Relaxed structures: Pnnm FeP2(001) on R-3m Sr3V2O8(0001)

2 cells of FeP2(001) on 2 of Sr3V2O8(0001), with [010] along [1-210]; the film is strained by −0.8% and −1.8% in the plane and +1.2% along its normal. The learned potential PET-MAD placed the film on the substrate, for up to three pairs of terminations. DFT then relaxed up to 6 Å on each side of the interface, with the rest of the substrate held and the rest of the film rigid, and the same atoms of each slab alone.

The interface (34 Fe, 48 O, 68 P, 18 Sr and 12 V atoms), relaxed in r2SCAN+rVV10:
180
Lattice="5.5787 0 0 0 9.6626 0 0 0 56" pbc="T T F"
Sr 5.482 0.011 6.944
Sr 2.693 4.842 6.944
O 2.416 0.122 7.185
O 5.205 4.954 7.185
O 4.235 2.178 7.373
O 1.445 7.01 7.373
O 1.511 2.726 7.573
O 4.301 7.558 7.573
V 2.739 1.606 7.956
V 5.528 6.438 7.956
O 2.981 4.674 9.223
O 0.191 9.505 9.223
Sr 5.414 3.414 9.361
Sr 2.624 8.245 9.361
O 2.885 1.289 9.63
O 0.095 6.12 9.63
V 5.573 0.002 10.902
V 2.783 4.833 10.902
O 5.508 1.635 11.397
O 1.397 3.992 11.434
O 2.719 6.466 11.397
O 4.187 8.823 11.434
O 4.156 4.078 11.569
O 1.367 8.909 11.569
Sr 2.789 1.61 12.041
Sr 0 6.442 12.041
Sr 0 3.221 13.462
Sr 2.789 8.052 13.462
O 1.395 0.806 14.06
O 4.183 0.806 14.06
O 2.789 3.22 14.06
O 1.394 5.637 14.06
O 4.185 5.637 14.06
O 0 8.051 14.06
V 0 0 14.644
V 2.789 4.831 14.644
O 0 3.221 15.871
O 2.789 8.052 15.871
Sr 2.789 1.61 16.107
Sr 0 6.442 16.107
O 0 0 16.343
O 2.789 4.831 16.343
V 0 3.221 17.57
V 2.789 8.052 17.57
O 2.789 0.001 18.155
O 1.395 2.415 18.155
O 4.183 2.415 18.155
O 0 4.832 18.155
O 1.394 7.247 18.155
O 4.185 7.247 18.155
Sr 0 0 18.753
Sr 2.789 4.831 18.753
Sr 2.789 1.61 20.173
Sr 0 6.442 20.173
O 4.306 4.064 20.602
O 4.087 8.827 20.655
O 0.047 1.589 20.794
O 1.534 3.905 20.787
O 2.619 6.422 20.836
O 1.298 8.824 20.811
V 0.048 3.224 21.286
V 2.727 8.056 21.347
O 3.238 1.515 22.642
O 5.035 6.404 22.582
Sr 3.036 4.703 22.738
Sr 5.335 9.618 22.794
O 5.455 3.416 22.951
O 2.85 8.239 23.026
V 5.52 6.442 24.21
V 2.79 1.594 24.293
O 1.436 5.669 24.407
O 1.183 1.126 24.483
O 0.133 8.034 24.702
O 2.844 3.209 24.754
Sr 0.182 3.371 25.281
O 4.306 5.669 25.255
Sr 2.677 7.753 25.333
O 3.9 0.683 25.35
Fe 4.102 0.703 27.256
Fe 4.187 5.546 27.251
P 2.156 4.748 27.407
P 0.574 1.46 27.48
P 0.646 6.295 27.474
P 2.047 9.603 27.518
P 4.887 3.953 28.536
P 3.414 7.108 28.543
P 3.416 2.275 28.596
P 4.865 8.79 28.592
Fe 1.365 3.118 28.655
Fe 1.349 7.938 28.681
Fe 4.15 0.7 30.028
P 2.099 4.705 30.04
Fe 4.148 5.53 30.02
P 0.622 1.531 30.052
P 0.615 6.35 30.057
P 2.099 9.537 30.056
P 3.417 2.291 31.391
Fe 1.357 3.116 31.387
P 4.877 3.948 31.383
P 3.419 7.114 31.384
Fe 1.361 7.947 31.39
P 4.88 8.773 31.393
Fe 4.147 0.701 32.76
P 0.628 1.524 32.759
P 2.091 4.707 32.758
Fe 4.147 5.532 32.76
P 0.628 6.355 32.759
P 2.091 9.538 32.758
P 3.414 2.287 34.132
Fe 1.359 3.114 34.131
P 4.877 3.942 34.132
P 3.414 7.119 34.132
Fe 1.359 7.946 34.131
P 4.877 8.773 34.132
Fe 4.147 0.701 35.504
P 0.628 1.524 35.504
P 2.091 4.707 35.502
Fe 4.147 5.532 35.504
P 0.628 6.355 35.504
P 2.091 9.538 35.502
P 3.414 2.287 36.876
Fe 1.359 3.114 36.875
P 4.877 3.942 36.877
P 3.414 7.119 36.876
Fe 1.359 7.946 36.875
P 4.877 8.773 36.877
Fe 4.147 0.701 38.249
P 0.628 1.524 38.248
P 2.091 4.707 38.247
Fe 4.147 5.532 38.249
P 0.628 6.355 38.248
P 2.091 9.538 38.247
P 3.414 2.287 39.621
Fe 1.359 3.114 39.62
P 4.877 3.942 39.621
P 3.414 7.119 39.621
Fe 1.359 7.946 39.62
P 4.877 8.773 39.621
Fe 4.147 0.701 40.993
P 0.628 1.524 40.993
P 2.091 4.707 40.991
Fe 4.147 5.532 40.993
P 0.628 6.355 40.993
P 2.091 9.538 40.991
P 3.414 2.287 42.365
Fe 1.359 3.114 42.364
P 4.877 3.942 42.366
P 3.414 7.119 42.365
Fe 1.359 7.946 42.364
P 4.877 8.773 42.366
Fe 4.147 0.701 43.738
P 0.628 1.524 43.737
P 2.091 4.707 43.736
Fe 4.147 5.532 43.738
P 0.628 6.355 43.737
P 2.091 9.538 43.736
P 3.416 2.288 45.098
Fe 1.36 3.114 45.09
P 4.88 3.942 45.099
P 3.416 7.119 45.098
Fe 1.36 7.945 45.09
P 4.88 8.773 45.099
Fe 4.149 0.699 46.43
Fe 4.149 5.531 46.43
P 0.622 1.527 46.457
P 2.099 4.703 46.455
P 0.622 6.358 46.457
P 2.099 9.535 46.455
Fe 1.36 3.114 47.838
Fe 1.36 7.945 47.838
P 3.413 2.284 47.871
P 4.886 3.944 47.873
P 3.413 7.116 47.871
P 4.886 8.775 47.873
Fe 4.151 0.699 49.08
P 0.579 1.489 49.117
P 2.145 4.74 49.115
Fe 4.151 5.53 49.08
P 0.579 6.32 49.117
P 2.145 9.571 49.115

The strained slab of Pnnm FeP2(001) alone (34 Fe and 68 P atoms), relaxed in r2SCAN+rVV10:
102
Lattice="5.5787 0 0 0 9.6626 0 0 0 35.84" pbc="T T F"
Fe 4.138 0.713 7.031
P 0.573 1.497 6.989
P 2.123 4.76 6.988
Fe 4.138 5.544 7.031
P 0.573 6.329 6.989
P 2.123 9.591 6.988
P 3.4 2.286 8.298
Fe 1.348 3.129 8.31
P 4.875 3.971 8.298
P 3.4 7.117 8.298
Fe 1.348 7.96 8.31
P 4.875 8.803 8.298
Fe 4.138 0.713 9.713
P 0.615 1.543 9.694
P 2.082 4.715 9.693
Fe 4.138 5.545 9.713
P 0.615 6.374 9.694
P 2.082 9.546 9.693
P 3.402 2.301 11.065
Fe 1.348 3.13 11.063
P 4.872 3.957 11.066
P 3.402 7.132 11.065
Fe 1.348 7.961 11.063
P 4.872 8.788 11.066
Fe 4.136 0.714 12.431
P 0.617 1.537 12.43
P 2.08 4.72 12.429
Fe 4.136 5.546 12.431
P 0.617 6.368 12.43
P 2.08 9.552 12.429
P 3.403 2.301 13.803
Fe 1.348 3.128 13.802
P 4.865 3.955 13.803
P 3.403 7.132 13.803
Fe 1.348 7.959 13.802
P 4.865 8.787 13.803
Fe 4.136 0.714 15.175
P 0.617 1.537 15.175
P 2.08 4.72 15.173
Fe 4.136 5.546 15.175
P 0.617 6.368 15.175
P 2.08 9.552 15.173
P 3.403 2.301 16.547
Fe 1.348 3.128 16.546
P 4.865 3.955 16.548
P 3.403 7.132 16.547
Fe 1.348 7.959 16.546
P 4.865 8.787 16.548
Fe 4.136 0.714 17.92
P 0.617 1.537 17.919
P 2.08 4.72 17.918
Fe 4.136 5.546 17.92
P 0.617 6.368 17.919
P 2.08 9.552 17.918
P 3.403 2.301 19.292
Fe 1.348 3.128 19.291
P 4.865 3.955 19.292
P 3.403 7.132 19.292
Fe 1.348 7.959 19.291
P 4.865 8.787 19.292
Fe 4.136 0.714 20.664
P 0.617 1.537 20.664
P 2.08 4.72 20.662
Fe 4.136 5.546 20.664
P 0.617 6.368 20.664
P 2.08 9.552 20.662
P 3.403 2.301 22.036
Fe 1.348 3.128 22.035
P 4.865 3.955 22.037
P 3.403 7.132 22.036
Fe 1.348 7.959 22.035
P 4.865 8.787 22.037
Fe 4.136 0.714 23.409
P 0.617 1.537 23.408
P 2.08 4.72 23.407
Fe 4.136 5.546 23.409
P 0.617 6.368 23.408
P 2.08 9.552 23.407
P 3.405 2.301 24.769
Fe 1.349 3.127 24.761
P 4.868 3.955 24.77
P 3.405 7.133 24.769
Fe 1.349 7.958 24.761
P 4.868 8.787 24.77
Fe 4.138 0.713 26.101
P 0.611 1.54 26.128
P 2.088 4.717 26.126
Fe 4.138 5.544 26.101
P 0.611 6.371 26.128
P 2.088 9.548 26.126
P 3.401 2.298 27.542
Fe 1.349 3.127 27.509
P 4.874 3.957 27.544
P 3.401 7.129 27.542
Fe 1.349 7.958 27.509
P 4.874 8.788 27.544
Fe 4.14 0.712 28.751
P 0.568 1.502 28.788
P 2.133 4.753 28.786
Fe 4.14 5.544 28.751
P 0.568 6.334 28.788
P 2.133 9.585 28.786
